Relaxed structures: In0.5Ga0.5Sb/In0.25Al0.75Sb on In0.25Al0.75Sb(001)

Each layer is strained to the substrate's lattice, and an alloy is one quasirandom cell.

A superlattice of the two layers (Al17Ga12In19Sb48), relaxed in r2SCAN:
96
Lattice="8.8459 0 0 0 8.8459 0 0 0 37.8762" pbc="T T T"
Ga 4.466 4.436 0.797
Ga 8.795 4.442 0.753
Ga 4.478 8.831 0.767
In 8.803 8.839 0.809
Sb 2.2 4.424 2.19
Sb 2.331 0.006 2.299
Sb 6.639 4.494 2.333
Sb 6.523 8.767 2.441
In 2.248 6.598 3.949
Ga 6.595 6.593 3.948
In 6.6 2.245 4.007
In 2.258 2.255 3.954
Sb 8.743 6.633 5.481
Sb 0.02 2.204 5.616
Sb 4.525 6.529 5.6
Sb 4.414 2.318 5.735
In 8.815 4.463 7.244
In 8.806 8.797 7.249
Ga 4.462 4.467 7.259
In 4.457 8.806 7.251
Sb 2.312 4.53 8.792
Sb 6.539 4.426 8.9
Sb 2.208 8.737 8.898
Sb 6.633 0.003 9.007
In 2.243 2.243 10.426
Ga 6.599 2.247 10.449
Ga 2.247 6.598 10.43
Ga 6.605 6.605 10.439
Sb 0.005 6.531 11.873
Sb 8.75 2.317 11.979
Sb 4.424 6.637 11.974
Sb 4.517 2.202 12.079
Ga 4.448 4.456 13.5
Ga 8.814 4.462 13.52
Ga 4.457 8.807 13.538
In 8.82 8.81 13.508
Sb 2.224 4.429 14.953
Sb 6.613 4.532 15.042
Sb 2.302 8.845 15.063
Sb 6.553 8.733 15.153
In 6.596 2.246 16.663
In 2.258 2.252 16.709
In 2.249 6.598 16.719
Ga 6.595 6.595 16.706
Sb 8.828 2.301 18.323
Sb 8.739 6.545 18.253
Sb 4.451 2.226 18.448
Sb 4.53 6.611 18.374
Al 4.473 4.435 19.934
Al 8.788 4.439 19.885
Al 4.483 8.827 19.893
In 8.79 8.829 19.877
Sb 2.195 4.448 21.322
Sb 2.294 8.824 21.382
Sb 6.643 4.415 21.515
Sb 6.555 0.008 21.576
In 2.218 2.228 23.029
Al 6.625 6.622 23.045
Al 6.625 2.224 23.082
In 2.218 6.619 23.076
Sb 4.492 2.219 24.681
Sb 8.774 2.21 24.667
Sb 4.523 6.625 24.665
Sb 8.744 6.636 24.652
Al 4.457 4.433 26.17
Al 8.805 4.434 26.169
Al 4.459 8.834 26.172
Al 8.807 8.835 26.171
Sb 2.217 4.506 27.616
Sb 2.209 8.762 27.631
Sb 6.635 0.001 27.741
Sb 6.622 4.422 27.727
In 2.225 2.218 29.243
Al 6.62 2.22 29.241
Al 2.224 6.625 29.237
Al 6.622 6.626 29.242
Sb 8.838 6.556 30.729
Sb 8.748 2.292 30.806
Sb 4.433 6.644 30.789
Sb 4.52 2.2 30.865
Al 4.459 4.438 32.322
Al 8.796 4.442 32.357
Al 4.469 8.829 32.364
In 8.798 8.828 32.376
Sb 2.221 4.412 33.761
Sb 2.3 0.013 33.881
Sb 6.607 4.443 33.931
Sb 6.542 8.832 34.051
Al 6.601 2.25 35.497
In 2.246 2.253 35.544
In 2.245 6.596 35.498
Al 6.601 6.602 35.524
Sb 8.741 2.296 37.075
Sb 8.767 6.561 37.054
Sb 4.532 2.229 37.178
Sb 4.503 6.615 37.155
